Relaxed surfaces of Li3Nb2N4 (R-3m)

Miller indices refer to the conventional cell with roughly a = 3.1 Å, c = 31.8 Å. A slab's termination, or an adsorbate's site, needn't be the most stable one. Unless it was free, the lattice is the bulk crystal's, which may come from another functional.

A (0001) slab (3 Li, 4 N and 2 Nb atoms), relaxed in r2SCAN:
9
Lattice="3.0997 0 0 -1.5499 2.6844 0 0 0 23.9421" pbc="T T F"
Li 0 0 7.311
N 0 1.79 8.258
Nb 1.55 0.895 9.499
N 0 0 10.581
Li 0 1.79 11.971
N 1.55 0.895 13.361
Nb 0 0 14.443
N 0 1.79 15.684
Li 1.55 0.895 16.631
